Relaxed crystal structures

Tc3Al (Fm-3m), relaxed in r2SCAN:
{"group": "Fm-3m", "cell": {"a": 6.091}, "sites": [["Al", "4a", 0, 0, 0], ["Tc", "4b", 0.5, 0.5, 0.5], ["Tc", "8c", 0.25, 0.25, 0.25]]}

TcP (Pnma), relaxed in r2SCAN:
{"group": "Pnma", "cell": {"a": 5.666, "b": 3.08, "c": 6.199}, "sites": [["Tc", "4c", 0.0075, 0.25, 0.1992], ["P", "4c", 0.1887, 0.25, 0.5609]]}

Tc3Al (P4/mmm), relaxed in r2SCAN:
{"group": "P4/mmm", "cell": {"a": 2.936, "c": 6.517}, "sites": [["Al", "1a", 0, 0, 0], ["Tc", "2h", 0.5, 0.5, 0.2486], ["Tc", "1b", 0, 0, 0.5]]}

Tc2Si (I4/mmm), relaxed in r2SCAN:
{"group": "I4/mmm", "cell": {"a": 2.916, "c": 9.295}, "sites": [["Si", "2a", 0, 0, 0], ["Tc", "4e", 0, 0, 0.3416]]}

MoTc2Si (P4/mmm), relaxed in r2SCAN:
{"group": "P4/mmm", "cell": {"a": 3.049, "c": 5.976}, "sites": [["Si", "1a", 0, 0, 0], ["Tc", "2h", 0.5, 0.5, 0.2381], ["Mo", "1b", 0, 0, 0.5]]}

Hf2ReTc3 (R-3m), relaxed in r2SCAN:
{"group": "R-3m", "cell": {"a": 5.255, "c": 12.655}, "sites": [["Hf", "6c", 0, 0, 0.3744], ["Tc", "9d", 0.5, 0, 0.5], ["Re", "3a", 0, 0, 0]]}

ZrReTc (Imma), relaxed in r2SCAN:
{"group": "Imma", "cell": {"a": 5.371, "b": 5.214, "c": 7.37}, "sites": [["Zr", "4e", 0, 0.25, 0.3742], ["Re", "4a", 0, 0, 0], ["Tc", "4d", 0.25, 0.25, 0.75]]}

HfZrReTc3 (R3m), relaxed in r2SCAN:
{"group": "R3m", "cell": {"a": 5.276, "c": 12.661}, "sites": [["Hf", "3a", 0, 0, 0.3744], ["Zr", "3a", 0, 0, 0.6257], ["Tc", "9b", 0.5001, 0.4999, 0.5002], ["Re", "3a", 0, 0, 0.0002]]}

ZrReTc (R3m), relaxed in r2SCAN:
{"group": "R3m", "cell": {"a": 5.265, "c": 25.769}, "sites": [["Zr", "3a", 0, 0, 0.1875], ["Zr", "3a", 0, 0, 0.3126], ["Zr", "3a", 0, 0, 0.6876], ["Zr", "3a", 0, 0, 0.8123], ["Re", "3a", 0, 0, -0.0015], ["Tc", "3a", 0, 0, 0.5018], ["Tc", "9b", 0.4997, 0.5003, 0.2501], ["Re", "9b", 0.5002, 0.4998, 0.7501]]}

HfZrRe2Tc2 (R3m), relaxed in r2SCAN:
{"group": "R3m", "cell": {"a": 5.251, "c": 25.701}, "sites": [["Hf", "3a", 0, 0, 0.1875], ["Zr", "3a", 0, 0, 0.3127], ["Hf", "3a", 0, 0, 0.6878], ["Zr", "3a", 0, 0, 0.8125], ["Re", "3a", 0, 0, -0.0013], ["Tc", "3a", 0, 0, 0.5019], ["Tc", "9b", 0.4997, 0.5003, 0.2502], ["Re", "9b", 0.5002, 0.4998, 0.7502]]}

TcSb (Pnma), relaxed in r2SCAN:
{"group": "Pnma", "cell": {"a": 6.649, "b": 3.323, "c": 6.662}, "sites": [["Tc", "4c", 0.0133, 0.25, 0.1882], ["Sb", "4c", 0.1947, 0.25, 0.5628]]}

TcAs (Pnma), relaxed in r2SCAN:
{"group": "Pnma", "cell": {"a": 6.007, "b": 3.193, "c": 6.369}, "sites": [["Tc", "4c", 0.0112, 0.25, 0.1961], ["As", "4c", 0.1943, 0.25, 0.563]]}
